Relaxed structures from a DFT study of a regular O atom near the interface of amorphous Al2O3 on amorphous InGa3Zn2O8

They can include metastable forms and reference structures, such as a clean host or a free molecule. Learned potentials proposed many of the starting structures, and made any amorphous part.

A reaction's end (Al52Ga30HIn10O158Zn20, charge +1), relaxed in r2SCAN:
271
Lattice="11 0 0 0 11 0 0 0 25.3497" pbc="T T T"
O 7.827 9.342 0.21
In 2.574 3.847 0.339
Ga 8.331 3.828 0.263
O 0.251 9.853 0.263
Zn 7.378 0.234 0.651
Zn 3.599 0.641 0.663
O 5.57 7.162 0.74
Ga 9.541 9.094 0.936
Ga 5.525 5.222 0.971
Ga 3.393 7.299 1.006
O 5.731 3.166 1.188
O 3.651 5.421 1.169
O 1.475 7.693 1.199
O 8.885 5.393 1.281
In 10.927 6.201 1.276
O 2.946 2.289 1.686
Zn 0.052 2.749 1.677
O 9.037 2.816 1.694
O 3.251 10.105 1.737
O 0.366 0.88 1.755
Zn 1.406 9.691 1.897
O 8.929 10.559 2.132
O 6.133 0.291 2.16
O 9.813 7.796 2.344
Ga 5.895 2.039 2.576
O 0.329 4.435 2.571
H 8.158 2.343 2.785
O 5.977 5.524 2.808
Zn 8.185 6.499 2.796
O 3.861 7.81 2.772
O 7.157 8.07 3.043
Zn 9.278 4.162 3.089
Ga 10.264 0.321 3.177
Ga 5.553 7.308 3.316
Ga 2.797 2.016 3.478
Ga 3.811 9.866 3.455
In 7.237 10.059 3.497
O 7.488 2.284 3.57
O 0.36 9.79 3.605
O 4.654 2.538 3.888
Zn 4.763 4.598 3.933
O 0.934 6.705 3.869
Ga 10.678 8.045 3.983
O 2.84 0.355 4.147
Ga 1.239 4.821 4.157
O 10.086 1.811 4.303
O 8.696 5.388 4.358
Zn 2.767 7.143 4.35
O 5.372 9.763 4.408
O 1.765 2.976 4.601
O 3.09 5.221 4.698
O 8.662 10.697 4.909
O 2.915 8.924 5.045
Ga 8.346 1.564 5.141
Zn 1.564 10.356 5.134
O 5.113 7.224 5.15
Ga 5.368 2.454 5.644
O 5.924 4.214 5.599
O 10.035 8.004 5.667
O 6.617 1.158 5.91
Zn 10.724 2.857 5.897
O 0.5 4.687 5.893
Ga 4.578 8.858 5.985
In 7.811 4.995 6.241
Zn 4.799 5.867 6.409
O 8.733 2.869 6.455
In 2.401 3.891 6.618
Zn 10.736 6.342 6.649
In 9.163 9.619 6.701
O 0.522 10.301 6.692
O 3.973 2.435 6.802
O 4.527 10.473 6.979
O 7.111 9.219 7.175
Ga 6.312 10.858 7.266
O 0.959 2.431 7.469
O 9.196 5.718 7.525
O 1.371 7.054 7.457
O 6.316 6.033 7.625
Zn 1.516 0.552 7.807
O 3.66 5.107 7.761
O 4.228 8.073 7.793
Ga 0.862 8.739 7.762
O 8.917 0.294 8.073
Ga 4.463 1.933 8.509
In 8.08 2.237 8.49
O 10.13 8.843 8.481
O 6.165 1.194 8.594
Zn 2.909 6.726 8.732
Ga 3.885 9.82 8.69
In 6.209 7.86 8.758
O 2.032 9.592 8.844
O 3.187 0.742 8.943
Ga 5.468 4.857 8.95
O 7.141 4.016 9.046
Ga 0.391 2.738 9.246
Zn 8.785 5.145 9.301
O 9.672 3.237 9.547
O 5.514 9.724 9.629
O 0.271 0.881 9.742
O 4.536 3.32 9.691
O 1.641 3.968 9.814
Ga 9.609 10.945 9.796
Ga 9.521 7.918 9.939
O 4.872 6.327 9.957
O 7.796 7.322 9.965
Zn 1.926 0.055 10.395
O 10.074 6.243 10.409
Zn 6.339 0.24 10.545
O 8.218 1.024 10.547
O 2.103 6.948 10.607
Ga 3.1 3.363 10.84
O 9.81 9.491 10.995
In 0.766 5.405 11.202
O 3.029 9.795 11.287
O 2.472 1.762 11.514
In 9.177 2.6 11.688
Zn 7.881 6.322 11.746
Ga 4.472 6.378 11.768
Ga 2.216 8.299 11.894
O 5.341 1.033 12.023
O 3.547 4.697 12.045
O 0.024 3.54 12.056
O 8.216 4.462 12.126
O 6.113 6.906 12.41
Zn 3.709 0.159 12.505
O 10.307 1.052 12.808
Ga 1.085 1.544 12.78
Ga 9.88 9.125 12.854
O 3.521 7.484 12.967
O 8.532 7.849 12.963
O 0.657 8.345 12.995
O 0.685 5.657 13.303
Ga 6.2 1.868 13.384
O 1.996 0.047 13.471
Ga 6.77 8.249 13.537
O 8.046 2.112 13.608
O 6.003 3.68 13.655
Al 0.172 4.069 13.835
Zn 4.124 4.137 13.769
Al 7.843 4.098 13.819
O 6.589 10.045 13.761
O 1.384 2.789 14.04
Al 0.74 7.081 14.282
O 9.739 10.03 14.447
Ga 9.467 0.945 14.58
O 9.555 4.023 14.583
O 7.525 5.614 14.783
Al 3.78 7.513 14.807
O 4.231 5.714 15.008
O 5.537 1.367 15.096
O 5.797 7.623 15.085
O 3.418 9.313 15.084
Al 2.051 10.479 15.117
O 2.132 6.831 15.278
O 10.372 7.292 15.337
Al 6.503 10.852 15.299
O 3.332 3.441 15.511
Al 5.906 5.798 15.616
Al 8.81 6.502 15.718
Al 1.528 2.515 15.814
O 8.093 0.383 15.902
O 10.584 1.908 15.883
O 0.862 4.302 15.879
Al 2.569 5.147 15.857
O 2.351 0.953 16.034
Al 9.995 9.004 15.958
O 0.736 9.662 16.028
O 8.306 8.223 16.079
Al 4.842 2.705 16.154
Al 9.879 3.577 16.373
O 5.875 4.133 16.468
O 5.79 9.818 16.51
Al 6.637 8.224 16.729
Al 4.124 9.37 16.726
O 9.062 5.195 16.927
O 8.177 2.882 16.953
O 4.131 7.659 17.023
O 6.751 6.382 17.174
Al 7.393 4.432 17.355
Al 8.063 1.22 17.466
O 2.67 5.309 17.608
O 4.415 1.957 17.654
O 2.986 10.208 17.658
O 1.65 2.573 17.766
Al 1.233 9.636 17.757
Al 2.79 1.038 17.905
Al 2.959 6.984 18.148
O 10.277 9.125 18.083
O 10.427 3.481 18.193
O 1.499 7.972 18.233
O 6.638 0.627 18.328
Al 1.288 4.343 18.334
O 9.457 0.819 18.482
Al 0.024 1.808 18.523
O 6.947 8.556 18.456
O 1 0.218 18.578
O 0.224 5.744 18.589
Al 9.567 5.07 18.948
Al 7.35 6.853 18.922
Al 10.853 7.45 18.942
O 7.614 4.792 19.08
O 9.096 6.88 19.087
Al 5.245 1.572 19.204
Al 9.542 10.243 19.333
Al 6.479 10.079 19.368
O 3.512 0.954 19.664
O 4.838 9.358 19.676
O 3.551 6.803 19.785
O 6.075 2.927 20.125
O 1.96 4.245 20.078
O 6.068 6.459 20.095
O 0.557 1.895 20.248
O 8.052 10.065 20.235
Al 1.07 0.148 20.47
Al 6.261 4.716 20.511
O 5.832 0.479 20.629
O 2.205 9.751 20.598
O 9.89 4.701 20.677
O 0.286 7.507 20.671
Al 5.002 7.834 20.654
Al 3.877 10.488 20.662
Al 3.026 5.492 20.818
O 10.531 10.306 20.762
Al 1.37 3.033 21.252
O 4.465 4.601 21.373
Al 6.686 1.838 21.465
Al 0.125 5.847 21.521
Al 1.824 8.148 21.53
O 6.326 8.57 21.676
O 1.879 6.23 21.938
O 3.672 8.175 21.9
Al 7.697 9.552 21.896
O 8.357 2.336 22.007
O 7.285 4.868 22.038
O 2.763 2.433 22.243
Al 8.987 4.221 22.166
O 1.081 0.389 22.277
O 0.472 3.943 22.438
O 4.005 10.927 22.475
Al 4.225 3.362 22.608
Al 10.708 10.15 22.578
O 9.184 9.031 22.724
O 5.725 2.448 22.834
O 9.864 6.023 22.768
O 7.203 0.068 22.89
Al 2.561 0.804 23.03
O 0.896 8.807 23.04
Al 8.519 1.321 23.479
Al 6.647 5.735 23.453
O 5.073 6.361 23.47
Al 4.268 7.877 23.499
Al 5.459 10.768 23.508
Al 9.304 7.451 23.556
O 10.024 0.447 23.882
O 9.31 3.789 24
Al 0.071 3.933 24.113
O 7.645 7.073 24.074
O 5.415 9.125 24.178
O 4.117 3.463 24.374
O 2.927 7.966 24.646
O 2.161 0.525 24.693
Al 5.766 2.596 24.74
O 6.682 4.546 24.845
Al 1.103 8.356 24.781
O 5.199 0.845 24.899
O 7.595 1.915 24.905
O 10.309 7.658 25.009
O 0.562 2.54 25.091
O 0.94 5.089 25.122
Al 6.614 8.158 25.069
Al 0.435 0.688 25.206

A reaction's end (Al52Ga30HIn10O158Zn20, charge +1), relaxed in r2SCAN:
271
Lattice="11 0 0 0 11 0 0 0 25.3497" pbc="T T T"
Ga 8.346 3.862 0.203
O 7.84 9.354 0.2
O 0.272 9.87 0.261
In 2.51 3.876 0.394
Zn 7.458 0.277 0.66
Zn 3.605 0.67 0.658
O 5.641 7.172 0.789
Ga 5.544 5.205 0.947
Ga 9.562 9.069 0.891
Ga 3.391 7.294 0.985
O 3.682 5.437 1.136
O 5.802 3.167 1.203
O 8.893 5.427 1.194
In 10.934 6.158 1.22
O 1.48 7.684 1.18
O 8.982 2.814 1.603
Zn 10.92 2.838 1.635
O 0.362 0.958 1.706
O 2.981 2.283 1.657
O 3.288 10.109 1.723
Zn 1.454 9.649 1.86
O 8.96 10.503 2.126
O 6.272 0.345 2.205
O 0.703 4.45 2.325
O 9.848 7.781 2.307
Ga 6.087 2.096 2.63
O 3.88 7.796 2.748
O 6 5.471 2.794
Zn 8.279 6.458 2.758
Ga 10.312 0.285 3.069
O 7.229 8.012 3.142
Zn 8.644 3.814 3.172
Ga 5.59 7.269 3.235
Ga 2.819 1.996 3.434
Ga 3.829 9.859 3.443
In 7.28 10.025 3.504
O 0.401 9.793 3.585
O 4.659 2.51 3.851
O 7.389 2.466 3.902
Zn 4.75 4.556 3.887
O 0.923 6.693 3.898
Ga 10.699 8.054 3.936
O 2.851 0.34 4.139
Ga 1.21 4.77 4.066
O 10.178 1.777 4.223
O 8.692 5.293 4.327
Zn 2.787 7.091 4.303
H 0.075 2.168 4.449
O 5.395 9.757 4.397
O 1.646 2.881 4.517
O 3.064 5.135 4.647
O 8.704 10.745 4.921
O 2.921 8.887 5.012
O 5.093 7.184 5.088
Zn 1.598 10.33 5.143
Ga 8.343 1.564 5.22
Ga 5.427 2.416 5.575
O 5.847 4.22 5.619
O 9.99 8.031 5.614
O 0.581 4.772 5.855
Ga 4.588 8.819 5.936
O 6.623 1.114 6.036
In 7.72 5.04 6.181
Zn 4.774 5.866 6.383
O 8.631 2.844 6.546
In 2.41 3.841 6.507
Zn 10.784 6.46 6.545
O 3.967 2.389 6.715
In 9.161 9.642 6.714
O 0.584 10.312 6.741
Zn 10.342 3.657 6.823
O 4.504 10.418 6.968
O 7.127 9.191 7.213
Ga 6.275 10.805 7.326
O 9.384 5.372 7.411
O 1.379 7.079 7.471
O 0.889 2.617 7.615
O 6.363 6.037 7.564
O 3.67 5.062 7.731
O 4.244 8.018 7.741
Zn 1.369 0.726 7.757
Ga 0.89 8.764 7.829
O 8.905 0.285 8.125
Ga 4.375 1.89 8.437
O 10.121 8.776 8.434
In 7.974 2.2 8.567
Ga 3.849 9.752 8.644
O 6.072 1.143 8.66
Zn 2.921 6.7 8.699
O 3.06 0.708 8.824
In 6.202 7.82 8.761
Ga 5.428 4.814 8.895
O 7.118 4.032 9.049
O 2.064 9.411 9.026
Zn 8.771 5.178 9.289
Ga 0.407 2.762 9.464
O 9.642 3.228 9.55
O 4.504 3.263 9.643
O 5.476 9.682 9.612
O 0.259 0.874 9.783
O 1.675 4.012 9.895
O 4.9 6.296 9.899
O 7.855 7.175 9.877
Ga 9.544 7.904 9.938
Ga 9.569 10.985 9.857
O 10.212 6.25 10.282
Zn 1.946 0.012 10.363
Zn 6.236 0.228 10.566
O 8.153 1.04 10.578
O 2.321 6.914 10.709
Ga 3.136 3.34 10.862
O 9.764 9.482 10.98
In 0.828 5.446 11.232
O 3.067 9.834 11.357
O 2.44 1.746 11.487
In 9.13 2.63 11.703
Zn 7.736 6.326 11.736
Ga 4.319 6.434 11.685
Ga 2.229 8.357 11.947
O 5.293 1.078 12.036
O 10.997 3.545 12.028
O 3.561 4.688 12.043
O 8.186 4.502 12.12
O 5.996 7.004 12.313
Zn 3.679 0.202 12.571
O 10.268 1.052 12.779
Ga 1.049 1.53 12.761
Ga 9.828 9.108 12.85
O 8.451 7.866 12.913
O 3.476 7.498 13.031
O 0.613 8.329 12.959
O 0.691 5.653 13.307
Ga 6.181 1.891 13.391
O 1.943 0.045 13.483
Ga 6.684 8.279 13.498
O 8.026 2.13 13.601
O 5.998 3.703 13.659
O 6.543 10.077 13.744
Al 0.16 4.066 13.831
Al 7.824 4.125 13.817
Zn 4.131 4.18 13.774
O 1.37 2.78 14.011
Al 0.725 7.086 14.276
O 9.714 10.031 14.431
Ga 9.444 0.948 14.565
O 9.534 4.036 14.56
O 7.499 5.642 14.764
Al 3.752 7.529 14.851
O 4.206 5.729 15.029
O 5.513 1.385 15.096
O 5.779 7.638 15.072
O 3.399 9.34 15.093
Al 2.026 10.491 15.131
O 2.096 6.844 15.299
O 10.339 7.306 15.302
Al 6.476 10.867 15.293
O 3.309 3.45 15.496
Al 5.886 5.814 15.616
Al 8.781 6.518 15.711
O 10.562 1.916 15.849
Al 1.511 2.522 15.793
O 0.836 4.305 15.833
Al 2.54 5.152 15.847
O 8.072 0.39 15.886
O 2.336 0.968 16.029
Al 9.975 9.015 15.95
O 0.708 9.671 16.025
O 8.293 8.241 16.078
Al 4.815 2.721 16.154
Al 9.858 3.584 16.354
O 5.856 4.144 16.461
O 5.772 9.828 16.504
Al 6.627 8.24 16.721
Al 4.107 9.391 16.736
O 8.158 2.887 16.93
O 9.04 5.201 16.904
O 4.098 7.671 16.995
O 6.736 6.397 17.159
Al 7.376 4.433 17.345
Al 8.043 1.227 17.455
O 2.647 5.311 17.593
O 4.388 1.969 17.651
O 1.626 2.588 17.748
O 2.958 10.22 17.655
Al 1.206 9.643 17.758
Al 2.763 1.05 17.903
Al 2.934 6.987 18.131
O 10.263 9.136 18.08
O 10.405 3.489 18.171
O 1.478 7.976 18.221
O 6.617 0.64 18.314
Al 1.28 4.349 18.34
O 6.929 8.562 18.448
O 9.442 0.832 18.465
Al 0.005 1.822 18.518
O 0.98 0.234 18.564
O 0.21 5.746 18.578
Al 9.549 5.074 18.933
Al 7.333 6.858 18.913
Al 10.835 7.454 18.938
O 7.596 4.796 19.065
O 9.08 6.884 19.063
Al 5.22 1.582 19.198
Al 9.534 10.261 19.326
Al 6.464 10.089 19.362
O 4.816 9.369 19.645
O 3.481 0.964 19.661
O 3.543 6.808 19.759
O 6.047 2.932 20.119
O 1.978 4.25 20.058
O 6.048 6.459 20.076
O 0.556 1.912 20.233
O 8.042 10.086 20.217
Al 1.073 0.163 20.459
Al 6.236 4.718 20.506
O 5.801 0.482 20.61
Al 4.99 7.844 20.625
O 2.196 9.755 20.581
O 9.868 4.706 20.654
O 0.269 7.511 20.66
Al 3.871 10.497 20.658
Al 3.028 5.505 20.81
O 10.527 10.329 20.75
Al 1.394 3.037 21.233
O 4.457 4.621 21.395
Al 6.655 1.836 21.465
Al 0.122 5.838 21.511
Al 1.813 8.154 21.514
O 6.323 8.579 21.631
O 1.876 6.251 21.913
O 3.672 8.18 21.879
Al 7.69 9.563 21.878
O 8.336 2.341 21.967
O 7.268 4.881 22.018
Al 8.96 4.219 22.131
O 2.77 2.449 22.243
O 1.091 0.406 22.26
O 0.489 3.98 22.379
O 4.006 10.927 22.473
Al 10.71 10.169 22.567
Al 4.214 3.392 22.652
O 9.856 6.031 22.745
O 9.182 9.047 22.699
O 5.705 2.455 22.836
O 7.191 0.081 22.854
Al 2.568 0.818 23.026
O 0.898 8.823 23.022
Al 8.521 1.336 23.446
Al 6.643 5.752 23.436
O 5.071 6.382 23.498
Al 9.306 7.464 23.525
Al 4.271 7.899 23.481
Al 5.462 10.779 23.515
O 10.028 0.46 23.86
O 9.319 3.78 23.936
O 7.646 7.092 24.04
Al 0.084 3.961 24.052
O 5.431 9.127 24.162
O 4.103 3.462 24.418
O 2.938 7.995 24.635
O 2.165 0.534 24.683
Al 5.765 2.588 24.755
O 6.682 4.553 24.81
Al 1.109 8.364 24.759
O 5.208 0.84 24.909
O 7.592 1.911 24.858
O 0.569 2.581 25.05
O 0.959 5.155 24.995
O 10.316 7.679 24.974
Al 6.63 8.166 25.061
Al 0.449 0.728 25.192

A reaction's end (Al52Ga30HIn10O158Zn20, charge +1), relaxed in HSE06:
271
Lattice="11 0 0 0 11 0 0 0 25.3497" pbc="T T T"
Ga 8.334 3.828 0.241
O 7.813 9.345 0.213
In 2.587 3.842 0.311
O 0.26 9.856 0.257
Zn 7.208 0.204 0.554
Zn 3.602 0.648 0.652
O 5.571 7.158 0.692
Ga 9.534 9.112 0.936
Ga 5.533 5.229 0.951
Ga 3.408 7.288 0.977
O 3.661 5.415 1.12
O 5.744 3.164 1.168
O 1.482 7.679 1.176
O 8.89 5.398 1.261
In 10.921 6.207 1.252
Zn 0.042 2.774 1.63
O 0.367 0.903 1.724
O 2.95 2.307 1.678
O 9.037 2.834 1.681
O 3.255 10.135 1.76
Zn 1.422 9.666 1.878
O 6.135 0.309 2.176
O 8.955 10.526 2.164
O 9.825 7.796 2.335
Ga 5.925 2.062 2.573
O 0.321 4.453 2.567
O 3.873 7.808 2.734
H 8.181 2.344 2.791
O 5.964 5.54 2.782
Zn 8.185 6.52 2.777
O 7.145 8.082 3.012
Ga 10.295 0.33 3.141
Zn 9.281 4.196 3.057
Ga 5.551 7.321 3.308
Ga 2.814 2.034 3.469
Ga 3.828 9.91 3.467
In 7.254 10.06 3.473
O 7.514 2.283 3.567
O 0.38 9.798 3.593
O 4.674 2.557 3.875
Zn 4.768 4.617 3.927
O 0.929 6.723 3.879
Ga 10.678 8.064 3.975
Ga 1.242 4.838 4.146
O 2.859 0.386 4.164
O 10.099 1.759 4.327
O 8.665 5.396 4.337
Zn 2.772 7.159 4.296
O 5.393 9.757 4.397
O 1.784 3 4.586
O 3.089 5.241 4.673
O 2.937 8.935 5.01
O 8.598 10.683 4.952
Ga 8.35 1.549 5.143
O 5.117 7.225 5.136
Zn 1.574 10.35 5.124
Ga 5.364 2.475 5.637
O 5.921 4.231 5.593
O 10.035 8.036 5.66
O 6.609 1.19 5.923
Zn 10.714 2.871 5.902
O 0.505 4.696 5.878
Ga 4.584 8.855 5.967
In 7.805 4.994 6.213
O 8.727 2.87 6.443
Zn 4.799 5.884 6.42
In 2.397 3.897 6.598
Zn 10.736 6.358 6.635
In 9.142 9.615 6.71
O 0.571 10.309 6.713
O 3.978 2.454 6.8
O 4.528 10.466 6.967
O 7.107 9.232 7.214
Ga 6.304 10.869 7.248
O 0.958 2.468 7.481
O 9.182 5.715 7.486
O 1.33 7.08 7.502
O 6.31 6.03 7.638
O 3.634 5.114 7.744
Zn 1.504 0.59 7.82
O 4.234 8.071 7.77
Ga 0.859 8.771 7.804
O 8.926 0.309 8.067
Ga 4.46 1.936 8.502
In 8.074 2.233 8.477
O 10.116 8.886 8.503
O 6.157 1.186 8.596
Zn 2.895 6.731 8.723
Ga 3.885 9.817 8.666
In 6.196 7.86 8.765
O 3.184 0.744 8.93
O 2.055 9.567 8.898
O 7.133 4.002 9.045
Ga 5.469 4.86 8.958
Ga 0.384 2.75 9.263
Zn 8.786 5.144 9.263
O 9.657 3.227 9.531
O 5.485 9.711 9.639
O 0.283 0.885 9.73
O 4.515 3.325 9.678
O 1.635 3.975 9.839
Ga 9.623 10.943 9.782
Ga 9.498 7.933 9.947
O 4.868 6.324 9.962
O 7.785 7.318 9.964
Zn 1.954 0.072 10.409
O 10.072 6.258 10.377
Zn 6.327 0.234 10.547
O 8.227 1.01 10.545
O 2.119 6.945 10.639
Ga 3.098 3.373 10.851
O 9.8 9.495 11.009
In 0.753 5.436 11.175
O 2.998 9.807 11.359
O 2.463 1.785 11.552
In 9.148 2.582 11.679
Zn 7.861 6.319 11.76
Ga 4.462 6.38 11.773
Ga 2.219 8.291 11.931
O 5.354 1.024 12.05
O 10.987 3.551 11.978
O 3.576 4.689 12.055
O 8.229 4.456 12.153
O 6.1 6.915 12.417
Zn 3.728 0.142 12.553
O 10.329 1.107 12.848
Ga 1.115 1.558 12.851
Ga 9.876 9.104 12.864
O 3.519 7.469 12.995
O 8.517 7.851 12.965
O 0.65 8.325 13.013
O 0.633 5.647 13.288
Ga 6.208 1.86 13.409
O 2.017 0.085 13.537
O 8.052 2.108 13.614
Ga 6.761 8.245 13.553
O 6.017 3.669 13.678
Al 0.072 4.055 13.697
Al 7.843 4.088 13.841
Zn 4.148 4.154 13.787
O 6.578 10.038 13.787
O 1.311 2.871 14.088
Al 0.727 7.051 14.291
O 9.745 10.029 14.446
Ga 9.473 0.948 14.597
O 9.568 4.023 14.607
O 7.532 5.604 14.802
Al 3.771 7.495 14.841
O 4.245 5.71 15.04
O 5.541 1.362 15.114
O 5.808 7.615 15.103
O 3.408 9.3 15.097
Al 2.053 10.48 15.167
O 2.122 6.778 15.272
O 10.362 7.282 15.342
Al 6.506 10.846 15.321
O 3.336 3.434 15.511
Al 5.917 5.793 15.638
Al 8.801 6.497 15.752
O 8.097 0.381 15.909
O 10.58 1.905 15.902
Al 1.49 2.519 15.861
Al 2.596 5.126 15.902
Al 9.998 8.996 15.952
O 0.726 9.656 16.047
O 2.338 0.969 16.054
O 0.9 4.28 16.141
O 8.313 8.224 16.096
Al 4.84 2.701 16.172
Al 9.894 3.57 16.405
O 5.88 4.126 16.485
O 5.787 9.808 16.523
Al 6.642 8.22 16.741
Al 4.122 9.364 16.735
O 9.063 5.181 16.942
O 8.18 2.872 16.96
O 4.118 7.653 17.012
O 6.767 6.378 17.18
Al 7.401 4.416 17.365
Al 8.071 1.212 17.477
O 2.725 5.314 17.642
O 2.967 10.204 17.642
O 4.415 1.947 17.667
O 1.643 2.527 17.822
Al 1.218 9.622 17.778
Al 2.787 1.031 17.923
O 10.285 9.107 18.101
O 10.404 3.46 18.229
Al 1.262 4.346 18.23
Al 2.967 6.986 18.164
O 1.503 7.961 18.247
O 6.644 0.615 18.331
O 9.463 0.807 18.49
O 6.939 8.54 18.467
O 0.986 0.193 18.61
Al 0.028 1.801 18.56
O 0.213 5.739 18.577
Al 7.354 6.84 18.932
Al 9.571 5.06 18.962
Al 10.853 7.435 18.952
O 7.607 4.787 19.088
O 9.095 6.867 19.099
Al 5.251 1.549 19.209
Al 9.559 10.236 19.337
Al 6.485 10.069 19.383
O 3.527 0.924 19.666
O 4.835 9.356 19.665
O 3.568 6.813 19.795
O 1.941 4.258 20.048
O 6.075 2.917 20.123
O 6.077 6.455 20.11
O 8.066 10.052 20.225
O 0.552 1.875 20.281
Al 1.06 0.132 20.488
Al 6.257 4.707 20.509
O 5.86 0.471 20.633
O 2.191 9.734 20.598
O 9.889 4.696 20.689
O 0.289 7.483 20.676
Al 5.008 7.834 20.652
Al 3.858 10.454 20.661
Al 3.024 5.48 20.789
O 10.524 10.295 20.779
Al 1.38 3.051 21.222
O 4.46 4.585 21.357
Al 6.699 1.837 21.455
Al 0.146 5.821 21.525
Al 1.824 8.13 21.528
O 6.325 8.602 21.657
O 1.902 6.231 21.927
O 3.677 8.204 21.892
Al 7.711 9.557 21.886
O 8.361 2.339 22
O 7.281 4.861 22.036
O 2.759 2.426 22.221
Al 8.979 4.221 22.162
O 1.084 0.357 22.291
O 0.51 3.968 22.425
O 4.005 10.934 22.462
Al 4.227 3.342 22.584
Al 10.709 10.136 22.586
O 9.184 9.025 22.724
O 5.724 2.427 22.822
O 9.884 6.011 22.778
O 7.223 0.067 22.885
Al 2.56 0.806 23.016
O 0.889 8.785 23.039
Al 6.646 5.742 23.438
O 5.082 6.38 23.432
Al 8.532 1.332 23.473
Al 9.319 7.447 23.547
Al 4.273 7.891 23.485
Al 5.472 10.769 23.459
O 10.029 0.447 23.877
O 9.323 3.776 23.983
O 7.654 7.075 24.049
Al 0.081 3.942 24.09
O 5.425 9.135 24.155
O 4.12 3.434 24.352
O 2.936 7.981 24.637
O 2.176 0.537 24.682
Al 5.779 2.597 24.72
O 6.684 4.556 24.831
Al 1.103 8.355 24.776
O 5.246 0.816 24.895
O 7.596 1.93 24.884
O 10.305 7.669 25.009
Al 6.619 8.155 25.037
O 0.577 2.544 25.059
O 0.942 5.074 25.128
Al 0.446 0.692 25.188
